Relaxed structures: C2/c LiTa3O8(010) on P-421m BaS3(001)

2 cells of LiTa3O8(010) on 2 of BaS3(001), with [001] along [110]; the film is strained by +3.6% and −3.4% in the plane and −0.1% along its normal. The learned potential PET-MAD placed the film on the substrate, for up to three pairs of terminations. DFT then relaxed up to 6 Å on each side of the interface, with the rest of the substrate held and the rest of the film rigid, and the same atoms of each slab alone.

The interface (20 Ba, 16 Li, 128 O, 60 S and 48 Ta atoms), relaxed in r2SCAN+rVV10:
272
Lattice="6.8689 6.8689 0 -6.8689 6.8689 0 0 0 57.6" pbc="T T F"
S -1.218 2.229 6.932
S 1.2 4.654 6.945
S -1.218 9.098 6.932
S 1.2 11.523 6.945
S -0.012 3.437 8.109
S -0.012 10.306 8.109
Ba -0.005 0.014 8.799
Ba -3.438 3.442 8.797
Ba 3.431 3.442 8.797
Ba -0.005 6.883 8.799
S -3.431 6.87 9.668
S 3.437 6.87 9.668
S -2.194 5.627 10.767
S 4.675 5.627 10.767
S -4.672 8.108 10.771
S 2.197 8.108 10.771
S -1.246 2.189 11.033
S 1.236 4.675 11.029
S -1.246 9.058 11.033
S 1.236 11.544 11.029
S -0.002 3.432 12.148
S -0.002 10.301 12.148
Ba 0 0 13.008
Ba -3.434 3.434 13.008
Ba 3.434 3.434 13.008
Ba 0 6.869 13.008
S -3.434 6.869 13.872
S 3.434 6.869 13.872
S -2.204 5.638 14.995
S 4.665 5.638 14.995
S -4.665 8.1 14.995
S 2.204 8.1 14.995
S -1.231 2.204 15.185
S 1.231 4.665 15.185
S -1.231 9.072 15.185
S 1.231 11.534 15.185
S 0 3.434 16.308
S 0 10.303 16.308
Ba 0 0 17.172
Ba -3.434 3.434 17.172
Ba 3.434 3.434 17.172
Ba 0 6.869 17.172
S -3.434 6.869 18.036
S 3.434 6.869 18.036
S -2.204 5.638 19.158
S 4.665 5.638 19.158
S -4.665 8.1 19.158
S 2.204 8.1 19.158
S -1.231 2.204 19.349
S 1.231 4.665 19.349
S -1.231 9.072 19.349
S 1.231 11.534 19.349
S 0 3.434 20.472
S 0 10.303 20.472
Ba 0 0 21.336
Ba -3.434 3.434 21.336
Ba 3.434 3.434 21.336
Ba 0 6.869 21.336
S -3.306 6.777 22.073
S 3.356 6.962 22.113
S -2.043 5.504 23.136
S 2.084 8.215 23.196
S 4.528 5.743 23.299
S -4.538 7.95 23.259
S 1.056 11.733 23.644
S 1.404 4.483 23.718
S -1.141 1.989 23.841
S -1.402 9.196 23.817
S 0.07 3.358 24.838
S -0.095 10.484 24.82
Ba 0.065 6.845 25.319
Ba 3.313 10.393 25.266
S -2.964 6.38 26.102
Ba -3.84 9.529 26.065
S 2.883 7.099 26.284
Ba 6.03 6.581 26.372
S -1.696 5.08 27.148
S 3.201 5.398 27.336
S -4.646 6.402 27.303
S 1.818 8.661 27.256
O -3.036 9.847 28.605
O 0.222 13.396 28.8
O 0.896 3.799 28.943
O 4.582 7.516 28.852
O 0.779 10.515 29.032
O -3.022 3.443 29.135
O 0.42 6.796 29.076
O -2.389 7.183 29.164
Ta -2.742 5.329 29.457
Ta 0.713 8.629 29.521
Li 0.68 1.955 29.677
Li 4.183 5.681 29.675
Ta 0.765 5.137 30.109
Ta 4.236 8.697 30.135
Ta -2.85 8.821 30.062
Ta 0.551 12.168 30.073
O -1.264 5.02 30.545
O -4.317 5.549 30.467
O -0.855 8.98 30.518
O 2.501 5.714 30.635
O -4.596 8.261 30.584
O 2.206 8.443 30.572
O -1.2 11.699 30.622
O -0.903 2.323 30.695
O -6.323 6.547 31.701
O 4.204 7.411 31.74
O -2.888 10.011 31.717
O 0.762 4.026 31.801
O -2.974 3.315 31.947
O 0.452 6.767 31.913
O -2.572 7.243 31.929
O 0.868 10.671 31.893
Ta -4.584 7.079 32.227
Ta -0.982 3.503 32.327
Ta 2.46 6.903 32.278
Ta -1.144 10.507 32.256
Li 5.819 6.989 32.925
Li 2.387 3.557 32.955
Ta -1.062 7.011 33.11
Ta 2.369 10.431 33.121
O -1.358 5.083 33.334
O -4.227 5.495 33.262
O 2.096 8.493 33.297
O -0.778 8.94 33.303
O -0.663 2.106 33.504
O 2.788 5.533 33.487
O -4.919 8.439 33.453
O -1.464 11.876 33.472
O -3.174 3.283 34.675
O 0.261 6.717 34.675
O -2.363 7.271 34.679
O 1.072 10.706 34.679
O 0.983 3.776 34.877
O -6.524 6.78 34.879
O 4.417 7.21 34.877
O -3.09 10.214 34.879
Ta 0.666 1.843 35.038
Ta 4.101 5.278 35.038
Li -2.769 5.28 35.183
Li 0.666 8.714 35.183
Ta 0.611 5.361 35.905
Ta -2.713 8.63 35.906
Ta 4.045 8.795 35.905
Ta 0.721 12.064 35.906
O -0.825 2.156 36.251
O 2.609 5.59 36.251
O -4.714 8.397 36.25
O -1.279 11.831 36.25
O -1.148 4.848 36.383
O -4.389 5.708 36.383
O 2.287 8.282 36.383
O -0.954 9.143 36.383
O -2.865 3.131 37.525
O 0.569 6.565 37.525
O -2.673 7.427 37.528
O 0.762 10.861 37.528
O 0.893 3.872 37.658
O -6.432 6.684 37.656
O 4.327 7.306 37.658
O -2.998 10.119 37.656
Ta -1.107 3.643 38.003
Ta -4.43 6.913 38.004
Ta 2.327 7.078 38.003
Ta -0.996 10.347 38.004
Li -1.051 6.997 38.731
Li 2.383 10.431 38.731
Ta 2.383 3.562 38.87
Ta 5.818 6.996 38.87
O -0.735 2.059 39.031
O 2.7 5.493 39.031
O -4.806 8.498 39.029
O -1.372 11.933 39.029
O -1.458 4.999 39.233
O -4.082 5.555 39.231
O 1.976 8.433 39.233
O -0.647 8.989 39.231
O 1.072 3.837 40.423
O -6.608 6.717 40.419
O 4.506 7.271 40.423
O -3.174 10.152 40.419
O -3.09 3.345 40.623
O 0.344 6.78 40.623
O -2.452 7.21 40.621
O 0.983 10.644 40.621
Ta -2.768 5.278 40.782
Ta 0.666 8.712 40.782
Li 0.666 1.845 40.927
Li 4.1 5.28 40.927
Ta -2.824 8.795 41.649
Ta 0.611 12.23 41.649
Ta 0.721 5.195 41.65
Ta 4.156 8.63 41.65
O -1.279 4.963 41.994
O -4.259 5.59 41.995
O 2.155 8.397 41.994
O -0.825 9.025 41.995
O -0.954 2.274 42.127
O 2.48 5.708 42.127
O -4.582 8.282 42.127
O -1.148 11.717 42.127
O 0.762 3.993 43.272
O -6.3 6.565 43.269
O 4.196 7.427 43.272
O -2.866 10 43.269
O -2.998 3.25 43.4
O 0.437 6.684 43.4
O -2.542 7.306 43.403
O 0.893 10.741 43.403
Ta -0.996 3.478 43.748
Ta 2.439 6.913 43.748
Ta -4.542 7.078 43.747
Ta -1.108 10.512 43.747
Li 2.383 3.563 44.476
Li 5.817 6.997 44.476
Ta -1.051 6.996 44.614
Ta 2.383 10.431 44.614
O -1.372 5.064 44.773
O -4.169 5.493 44.775
O 2.063 8.498 44.773
O -0.735 8.927 44.775
O -0.647 2.12 44.975
O 2.787 5.555 44.975
O -4.892 8.433 44.977
O -1.458 11.868 44.977
O -3.199 3.284 46.162
O 0.235 6.719 46.162
O -2.342 7.271 46.163
O 1.093 10.706 46.163
O 0.871 3.757 46.256
O -6.409 6.798 46.258
O 4.305 7.191 46.256
O -2.975 10.233 46.258
Ta 0.666 1.842 46.548
Ta 4.1 5.277 46.548
Li -2.766 5.276 46.646
Li 0.669 8.71 46.646
Ta 0.439 5.295 47.343
Ta -2.542 8.694 47.344
Ta 3.873 8.729 47.343
Ta 0.892 12.128 47.344
O -0.926 1.849 47.747
O 2.508 5.283 47.747
O -1.293 4.743 47.818
O -4.243 5.812 47.815
O 2.141 8.178 47.818
O -4.612 8.706 47.751
O -0.809 9.247 47.815
O -1.178 12.141 47.751
O 0.659 3.711 48.93
O -6.193 6.845 48.929
O 4.093 7.146 48.93
O -2.759 10.279 48.929
O -3.011 3.024 48.97
O 0.424 6.458 48.97
O -2.525 7.531 48.972
O 0.91 10.966 48.972
Ta -1.261 3.547 49.503
Ta -4.273 7.001 49.503
Ta 2.174 6.981 49.503
Ta -0.838 10.436 49.503
Ta 2.384 3.555 49.641
Ta 5.818 6.989 49.641
Li -1.043 6.999 50.183
Li 2.391 10.434 50.183
O -0.958 1.768 50.509
O 2.476 5.203 50.509
O -4.578 8.778 50.513
O -1.143 12.213 50.513
O -1.379 4.834 50.679
O -4.155 5.709 50.674
O 2.055 8.268 50.679
O -0.721 9.144 50.674

The strained slab of C2/c LiTa3O8(010) alone (16 Li, 128 O and 48 Ta atoms), relaxed in r2SCAN+rVV10:
192
Lattice="6.8689 6.8689 0 -6.8689 6.8689 0 0 0 35.84" pbc="T T F"
O -3.106 9.937 7.048
O 1.007 3.986 7.095
O 4.44 7.426 7.097
O 0.332 13.385 7.061
O -2.852 3.626 7.272
O -2.665 6.891 7.271
O 0.583 7.059 7.271
O 0.769 10.329 7.27
Li 0.697 1.92 7.564
Li 4.142 5.4 7.57
Ta -2.761 5.261 8.167
Ta -2.977 8.677 8.242
Ta 0.672 8.695 8.164
Ta 0.459 12.113 8.245
Ta 0.891 5.284 8.261
Ta 4.324 8.723 8.264
O -0.797 2.373 8.798
O -1.018 5.111 8.844
O -4.505 5.426 8.838
O 2.638 5.81 8.797
O -4.729 8.165 8.784
O 2.414 8.548 8.846
O -1.07 8.863 8.835
O -1.295 11.603 8.782
O -3.016 9.884 9.943
O 0.419 13.316 9.948
O -2.891 3.578 10.005
O 0.921 4.093 9.963
O -2.636 6.959 10.009
O 0.542 7.013 10.005
O 4.352 7.529 9.964
O 0.796 10.398 10.009
Ta -0.81 3.542 10.426
Ta -4.724 7.004 10.41
Ta 2.621 6.976 10.426
Ta -1.291 10.439 10.408
Li 2.391 3.55 11.163
Ta -1.052 6.991 11.241
Li 5.824 6.985 11.164
Ta 2.382 10.426 11.241
O -1.247 5.074 11.518
O -4.289 5.469 11.511
O 2.186 8.509 11.518
O -0.857 8.904 11.508
O -0.625 2.115 11.61
O 2.809 5.55 11.611
O -4.913 8.424 11.604
O -1.48 11.858 11.603
O -3.17 3.276 12.79
O 0.264 6.71 12.79
O -2.36 7.264 12.794
O 1.075 10.699 12.794
O 0.986 3.769 12.992
O -6.521 6.773 12.994
O 4.42 7.203 12.992
O -3.087 10.207 12.994
Ta 0.669 1.836 13.154
Ta 4.104 5.271 13.154
Li -2.766 5.273 13.298
Li 0.669 8.707 13.298
Ta 0.614 5.354 14.02
Ta -2.71 8.623 14.021
Ta 4.048 8.789 14.02
Ta 0.725 12.057 14.021
O -0.822 2.149 14.366
O 2.613 5.583 14.366
O -4.71 8.39 14.365
O -1.276 11.825 14.365
O -1.145 4.841 14.498
O -4.386 5.701 14.498
O 2.29 8.276 14.498
O -0.951 9.136 14.498
O -2.862 3.124 15.64
O 0.572 6.558 15.64
O -2.669 7.42 15.643
O 0.765 10.855 15.643
O 0.896 3.865 15.774
O -6.429 6.677 15.771
O 4.331 7.299 15.774
O -2.995 10.112 15.771
Ta -1.104 3.636 16.118
Ta -4.427 6.906 16.119
Ta 2.33 7.071 16.118
Ta -0.993 10.34 16.119
Li -1.048 6.99 16.846
Li 2.386 10.425 16.846
Ta 2.386 3.555 16.985
Ta 5.821 6.989 16.985
O -0.732 2.052 17.146
O 2.703 5.486 17.146
O -4.803 8.492 17.144
O -1.369 11.926 17.144
O -1.455 4.992 17.348
O -4.079 5.548 17.346
O 1.98 8.427 17.348
O -0.644 8.982 17.346
O 1.075 3.83 18.538
O -6.605 6.71 18.534
O 4.509 7.264 18.538
O -3.17 10.145 18.534
O -3.087 3.338 18.738
O 0.348 6.773 18.738
O -2.449 7.203 18.736
O 0.986 10.637 18.736
Ta -2.765 5.271 18.897
Ta 0.669 8.705 18.897
Li 0.669 1.838 19.042
Li 4.103 5.273 19.042
Ta 0.725 5.188 19.765
Ta 4.159 8.623 19.765
Ta -2.821 8.788 19.764
Ta 0.614 12.223 19.764
O -1.276 4.956 20.109
O -4.256 5.583 20.11
O 2.158 8.39 20.109
O -0.822 9.018 20.11
O -0.951 2.267 20.241
O 2.483 5.701 20.241
O -4.579 8.276 20.242
O -1.145 11.71 20.242
O 0.765 3.986 21.387
O -6.297 6.558 21.384
O 4.2 7.42 21.387
O -2.862 9.993 21.384
O -2.995 3.243 21.515
O 0.44 6.677 21.515
O -2.538 7.299 21.517
O 0.896 10.734 21.517
Ta -0.993 3.471 21.863
Ta 2.442 6.906 21.863
Ta -4.539 7.071 21.862
Ta -1.104 10.505 21.862
Li 2.386 3.556 22.59
Li 5.821 6.99 22.59
Ta -1.048 6.989 22.729
Ta 2.386 10.424 22.729
O -1.369 5.057 22.888
O -4.166 5.486 22.89
O 2.066 8.492 22.888
O -0.732 8.921 22.89
O -0.644 2.113 23.09
O 2.79 5.548 23.09
O -4.889 8.427 23.092
O -1.455 11.861 23.092
O -3.196 3.277 24.277
O 0.238 6.712 24.277
O -2.338 7.265 24.278
O 1.096 10.699 24.278
O 0.874 3.75 24.371
O -6.406 6.791 24.372
O 4.308 7.184 24.371
O -2.972 10.226 24.372
Ta 0.669 1.835 24.662
Ta 4.103 5.27 24.662
Li -2.763 5.269 24.761
Li 0.672 8.703 24.761
Ta 0.442 5.288 25.458
Ta -2.539 8.687 25.459
Ta 3.876 8.722 25.458
Ta 0.896 12.122 25.459
O -0.923 1.842 25.862
O -1.29 4.736 25.932
O 2.511 5.277 25.862
O -4.24 5.805 25.93
O 2.144 8.171 25.932
O -4.609 8.699 25.866
O -0.805 9.24 25.93
O -1.175 12.134 25.866
O 0.662 3.704 27.045
O -6.19 6.838 27.044
O 4.096 7.139 27.045
O -2.756 10.272 27.044
O -3.007 3.017 27.085
O 0.427 6.451 27.085
O -2.521 7.525 27.087
O 0.913 10.959 27.087
Ta -1.258 3.54 27.618
Ta -4.269 6.995 27.618
Ta 2.177 6.974 27.618
Ta -0.835 10.429 27.618
Ta 2.387 3.548 27.756
Ta 5.821 6.982 27.756
Li -1.04 6.992 28.298
Li 2.394 10.427 28.298
O -0.955 1.761 28.624
O 2.48 5.196 28.624
O -4.574 8.772 28.628
O -1.14 12.206 28.628
O -1.376 4.827 28.794
O -4.152 5.702 28.789
O 2.059 8.261 28.794
O -0.717 9.137 28.789
